Relaxed structures: Fm-3m Al(110) on R-3m KNdTe2(10-14)

12 cells of Al(110) on 3 of KNdTe2(10-14), with [1-1-2] along [20-2-1]; the film is strained by +0.1% and −0.5% in the plane and +0.4% along its normal. The learned potential PET-MAD placed the film on the substrate, for up to three pairs of terminations. DFT then relaxed up to 6 Å on each side of the interface, with the rest of the substrate held and the rest of the film rigid, and the same atoms of each slab alone.

The interface (Al108K21Nd21Te42), relaxed in r2SCAN+rVV10:
192
Lattice="0 9.6962 0 -13.7868 0 0 0 0 48" pbc="T T F"
Te -11.484 8.787 6.777
Te -6.888 8.787 6.777
Te -2.292 8.787 6.777
K -13.781 6.153 6.945
K -9.186 6.153 6.945
K -4.59 6.153 6.945
Te -11.488 3.461 7.103
Te -6.892 3.461 7.103
Te -2.297 3.461 7.103
Nd -13.784 1.187 7.187
Nd -9.188 1.187 7.187
Nd -4.592 1.187 7.187
Te -9.192 1.319 10.318
Te -4.596 1.319 10.318
Te -0.001 1.319 10.318
Nd -11.489 3.588 10.339
Nd -6.894 3.588 10.339
Nd -2.298 3.588 10.339
K -11.489 8.402 10.329
K -6.893 8.402 10.329
K -2.298 8.402 10.329
Te -9.196 5.808 10.471
Te -4.6 5.808 10.471
Te -0.004 5.808 10.471
Te -11.489 3.623 13.595
Te -6.893 3.623 13.595
Te -2.298 3.623 13.595
K -9.191 0.984 13.736
K -4.596 0.984 13.736
K 0 0.984 13.736
Nd -9.191 5.832 13.736
Nd -4.596 5.832 13.736
Nd 0 5.832 13.736
Te -11.489 8.041 13.877
Te -6.893 8.041 13.877
Te -2.298 8.041 13.877
Te -9.191 5.801 16.926
Te -4.596 5.801 16.926
Te 0 5.801 16.926
K -11.489 3.162 17.067
K -6.893 3.162 17.067
K -2.298 3.162 17.067
Nd -11.489 8.01 17.067
Nd -6.893 8.01 17.067
Nd -2.298 8.01 17.067
Te -9.191 0.523 17.207
Te -4.596 0.523 17.207
Te 0 0.523 17.207
Te -11.489 7.979 20.257
Te -6.893 7.979 20.257
Te -2.298 7.979 20.257
Nd -9.191 0.492 20.398
Nd -4.596 0.492 20.398
Nd 0 0.492 20.398
K -9.191 5.34 20.398
K -4.596 5.34 20.398
K 0 5.34 20.398
Te -11.489 2.701 20.538
Te -6.893 2.701 20.538
Te -2.298 2.701 20.538
Te -13.784 0.512 23.553
Te -9.205 0.499 23.603
Te -4.612 0.507 23.579
Nd -2.307 2.688 23.703
Nd -11.452 2.753 23.732
K -2.318 7.567 23.692
Nd -6.954 2.74 23.755
Te -4.592 4.9 23.847
Te -0.022 4.933 23.849
K -6.926 7.533 23.76
K -11.466 7.555 23.756
Te -9.212 4.921 24.078
K -0.057 9.695 26.849
K -4.602 0.108 26.949
Te -11.564 2.623 26.928
Te -6.902 2.647 26.931
Te -2.271 2.709 26.983
Nd -13.71 4.908 26.984
Nd -4.693 4.884 26.987
K -9.18 0.043 27.103
Te -2.34 7.079 27.179
Te -6.906 7.031 27.282
Te -11.51 7.173 27.286
Nd -9.24 4.785 27.559
Al -9.177 2.305 29.94
Al -2.295 2.29 29.867
Al -11.562 3.882 29.907
Al -6.855 5.624 29.867
Al -2.365 7.133 29.891
Al -11.634 8.613 29.866
Al -6.89 0.703 30.016
Al -9.255 7.128 29.981
Al -0.023 0.645 30.111
Al -4.639 3.903 30.058
Al -0.016 5.512 30.119
Al -4.69 8.744 30.135
Al -9.199 4.721 31.177
Al -9.278 9.539 31.188
Al -11.492 1.465 31.289
Al -4.587 1.494 31.344
Al -2.334 4.703 31.325
Al -2.35 9.552 31.319
Al -6.929 3.114 31.356
Al -0.044 3.069 31.356
Al -11.508 6.315 31.406
Al -4.618 6.333 31.368
Al -6.981 7.938 31.388
Al -0.08 7.921 31.369
Al -0.033 0.649 32.834
Al -6.946 0.675 32.807
Al -9.223 2.294 32.768
Al -2.328 2.272 32.829
Al -11.493 3.899 32.786
Al -4.632 3.912 32.822
Al -6.954 5.493 32.805
Al -0.043 5.493 32.846
Al -9.239 7.11 32.812
Al -2.347 7.133 32.847
Al -11.524 8.76 32.797
Al -4.638 8.766 32.857
Al -11.514 1.483 34.192
Al -4.642 1.481 34.226
Al -6.93 3.081 34.215
Al -0.023 3.083 34.22
Al -9.233 4.692 34.214
Al -2.339 4.699 34.219
Al -11.532 6.324 34.219
Al -4.649 6.32 34.227
Al -6.947 7.931 34.211
Al -0.031 7.935 34.231
Al -9.227 9.561 34.187
Al -2.332 9.553 34.228
Al -6.932 0.664 35.69
Al -0.039 0.664 35.69
Al -9.23 2.28 35.69
Al -2.337 2.28 35.69
Al -11.528 3.897 35.69
Al -4.635 3.897 35.69
Al -6.932 5.513 35.69
Al -0.039 5.513 35.69
Al -9.23 7.129 35.69
Al -2.337 7.129 35.69
Al -11.528 8.745 35.69
Al -4.635 8.745 35.69
Al -11.526 1.47 37.132
Al -4.632 1.47 37.132
Al -6.93 3.086 37.132
Al -0.037 3.086 37.132
Al -9.228 4.702 37.132
Al -2.334 4.702 37.132
Al -11.526 6.318 37.132
Al -4.632 6.318 37.132
Al -6.93 7.934 37.132
Al -0.037 7.934 37.132
Al -9.228 9.55 37.132
Al -2.334 9.55 37.132
Al -6.928 0.661 38.507
Al -0.034 0.661 38.507
Al -9.225 2.277 38.507
Al -2.332 2.277 38.507
Al -11.523 3.893 38.507
Al -4.63 3.893 38.507
Al -6.928 5.509 38.507
Al -0.034 5.509 38.507
Al -9.225 7.125 38.507
Al -2.332 7.125 38.507
Al -11.523 8.741 38.507
Al -4.63 8.741 38.507
Al -11.523 1.468 39.98
Al -4.629 1.468 39.98
Al -6.927 3.083 39.98
Al -0.034 3.083 39.98
Al -9.225 4.699 39.98
Al -2.332 4.699 39.98
Al -11.523 6.316 39.98
Al -4.629 6.316 39.98
Al -6.927 7.932 39.98
Al -0.034 7.932 39.98
Al -9.225 9.548 39.98
Al -2.332 9.548 39.98
Al -6.924 0.66 41.306
Al -0.031 0.66 41.306
Al -9.222 2.276 41.306
Al -2.328 2.276 41.306
Al -11.52 3.892 41.306
Al -4.626 3.892 41.306
Al -6.924 5.508 41.306
Al -0.031 5.508 41.306
Al -9.222 7.124 41.306
Al -2.328 7.124 41.306
Al -11.52 8.74 41.306
Al -4.626 8.74 41.306

The strained slab of Fm-3m Al(110) alone (Al108), relaxed in r2SCAN+rVV10:
108
Lattice="0 9.6962 0 -13.7868 0 0 0 0 25.6" pbc="T T F"
Al -6.944 0.668 7.084
Al -0.051 0.668 7.084
Al -9.242 2.284 7.084
Al -2.349 2.284 7.084
Al -11.54 3.9 7.084
Al -4.646 3.9 7.084
Al -6.944 5.516 7.084
Al -0.051 5.516 7.084
Al -9.242 7.132 7.084
Al -2.349 7.132 7.084
Al -11.54 8.748 7.084
Al -4.646 8.748 7.084
Al -11.54 1.476 8.433
Al -4.646 1.476 8.434
Al -6.944 3.092 8.433
Al -0.051 3.092 8.433
Al -9.242 4.708 8.434
Al -2.348 4.708 8.433
Al -11.54 6.324 8.434
Al -4.646 6.324 8.433
Al -6.944 7.94 8.433
Al -0.051 7.94 8.434
Al -9.242 9.556 8.433
Al -2.349 9.556 8.434
Al -6.944 0.668 9.903
Al -0.051 0.668 9.903
Al -9.242 2.284 9.903
Al -2.349 2.284 9.903
Al -11.54 3.9 9.903
Al -4.646 3.9 9.903
Al -6.944 5.516 9.903
Al -0.051 5.516 9.903
Al -9.242 7.132 9.903
Al -2.349 7.132 9.903
Al -11.54 8.748 9.903
Al -4.646 8.748 9.903
Al -11.54 1.475 11.308
Al -4.646 1.475 11.308
Al -6.944 3.091 11.308
Al -0.051 3.091 11.308
Al -9.242 4.707 11.308
Al -2.348 4.707 11.308
Al -11.54 6.324 11.308
Al -4.646 6.324 11.308
Al -6.944 7.94 11.308
Al -0.051 7.939 11.308
Al -9.242 9.556 11.308
Al -2.348 9.556 11.308
Al -6.944 0.667 12.792
Al -0.051 0.667 12.792
Al -9.242 2.283 12.792
Al -2.348 2.283 12.792
Al -11.54 3.899 12.792
Al -4.646 3.899 12.792
Al -6.944 5.515 12.792
Al -0.051 5.515 12.792
Al -9.242 7.131 12.792
Al -2.348 7.131 12.792
Al -11.54 8.748 12.792
Al -4.646 8.748 12.792
Al -11.537 1.473 14.233
Al -4.644 1.473 14.233
Al -6.942 3.089 14.233
Al -0.048 3.089 14.233
Al -9.239 4.705 14.233
Al -2.346 4.705 14.233
Al -11.537 6.321 14.233
Al -4.644 6.321 14.233
Al -6.942 7.937 14.233
Al -0.048 7.937 14.233
Al -9.239 9.553 14.233
Al -2.346 9.553 14.233
Al -6.939 0.664 15.608
Al -0.046 0.664 15.608
Al -9.237 2.28 15.608
Al -2.344 2.28 15.608
Al -11.535 3.896 15.608
Al -4.641 3.896 15.608
Al -6.939 5.512 15.608
Al -0.046 5.512 15.608
Al -9.237 7.128 15.608
Al -2.344 7.128 15.608
Al -11.535 8.744 15.608
Al -4.641 8.744 15.608
Al -11.534 1.47 17.081
Al -4.641 1.47 17.081
Al -6.939 3.086 17.081
Al -0.045 3.086 17.081
Al -9.236 4.702 17.081
Al -2.343 4.702 17.081
Al -11.534 6.319 17.081
Al -4.641 6.319 17.081
Al -6.939 7.934 17.081
Al -0.045 7.934 17.081
Al -9.236 9.55 17.081
Al -2.343 9.55 17.081
Al -6.936 0.663 18.407
Al -0.042 0.663 18.407
Al -9.233 2.279 18.407
Al -2.34 2.279 18.407
Al -11.531 3.895 18.407
Al -4.638 3.895 18.407
Al -6.936 5.511 18.407
Al -0.042 5.511 18.407
Al -9.233 7.127 18.407
Al -2.34 7.127 18.407
Al -11.531 8.743 18.407
Al -4.638 8.743 18.407
